Relaxed structures from a DFT study of the reaction Ir(C2H4)* → Ir* + C2H4* on Ir(111) precovered with 3.9 I per nm²

They can include metastable forms and reference structures, such as a clean host or a free molecule. Learned potentials proposed many of the starting structures, and made any amorphous part.

A slab (I4Ir96), relaxed in rev-vdW-DF2 with the first 64 atoms held:
100
Lattice="10.9144 0 0 -5.4572 9.4522 0 0 0 30" pbc="T T F"
Ir 1.364 0.788 6
Ir 4.093 0.788 6
Ir 6.822 0.788 6
Ir 9.55 0.788 6
Ir 0 3.151 6
Ir 2.729 3.151 6
Ir 5.457 3.151 6
Ir 8.186 3.151 6
Ir -1.364 5.514 6
Ir 1.364 5.514 6
Ir 4.093 5.514 6
Ir 6.822 5.514 6
Ir -2.729 7.877 6
Ir 0 7.877 6
Ir 2.729 7.877 6
Ir 5.457 7.877 6
Ir 0 0 8.228
Ir 2.729 0 8.228
Ir 5.457 0 8.228
Ir 8.186 0 8.228
Ir -1.364 2.363 8.228
Ir 1.364 2.363 8.228
Ir 4.093 2.363 8.228
Ir 6.822 2.363 8.228
Ir -2.729 4.726 8.228
Ir 0 4.726 8.228
Ir 2.729 4.726 8.228
Ir 5.457 4.726 8.228
Ir -4.093 7.089 8.228
Ir -1.364 7.089 8.228
Ir 1.364 7.089 8.228
Ir 4.093 7.089 8.228
Ir 0 1.575 10.456
Ir 2.729 1.575 10.456
Ir 5.457 1.575 10.456
Ir 8.186 1.575 10.456
Ir -1.364 3.938 10.456
Ir 1.364 3.938 10.456
Ir 4.093 3.938 10.456
Ir 6.822 3.938 10.456
Ir -2.729 6.301 10.456
Ir 0 6.301 10.456
Ir 2.729 6.301 10.456
Ir 5.457 6.301 10.456
Ir -4.093 8.665 10.456
Ir -1.364 8.665 10.456
Ir 1.364 8.665 10.456
Ir 4.093 8.665 10.456
Ir 1.364 0.788 12.684
Ir 4.093 0.788 12.684
Ir 6.822 0.788 12.684
Ir 9.55 0.788 12.684
Ir 0 3.151 12.684
Ir 2.729 3.151 12.684
Ir 5.457 3.151 12.684
Ir 8.186 3.151 12.684
Ir -1.364 5.514 12.684
Ir 1.364 5.514 12.684
Ir 4.093 5.514 12.684
Ir 6.822 5.514 12.684
Ir -2.729 7.877 12.684
Ir 0 7.877 12.684
Ir 2.729 7.877 12.684
Ir 5.457 7.877 12.684
Ir 2.742 0.011 14.926
Ir 6.835 2.347 14.929
Ir -1.361 2.371 14.914
Ir 1.362 2.351 14.915
Ir 4.107 2.358 14.907
Ir -2.723 4.727 14.887
Ir 0.018 4.718 14.915
Ir 2.736 4.722 14.888
Ir 5.445 4.711 14.909
Ir -4.072 7.079 14.909
Ir -1.36 7.092 14.908
Ir 1.356 7.09 14.925
Ir 4.097 7.105 14.91
Ir 0.002 9.45 14.889
Ir 2.729 9.443 14.904
Ir 5.459 9.448 14.891
Ir 2.724 1.535 17.095
Ir 0.032 1.567 17.084
Ir 5.487 1.582 17.106
Ir 8.173 1.604 17.094
Ir -1.367 3.915 17.084
Ir 6.814 3.943 17.07
Ir 1.364 3.951 17.085
Ir 4.145 3.969 17.107
Ir -2.775 6.315 17.108
Ir 0.053 6.298 17.092
Ir 2.759 6.307 17.071
Ir 5.467 6.291 17.076
Ir -4.077 8.638 17.073
Ir 1.384 8.632 17.106
Ir 4.118 8.603 17.108
Ir -1.375 8.664 17.105
I 9.602 0.777 19.328
I 2.719 3.188 19.33
I -1.377 5.47 19.327
I 0.012 9.451 19.369
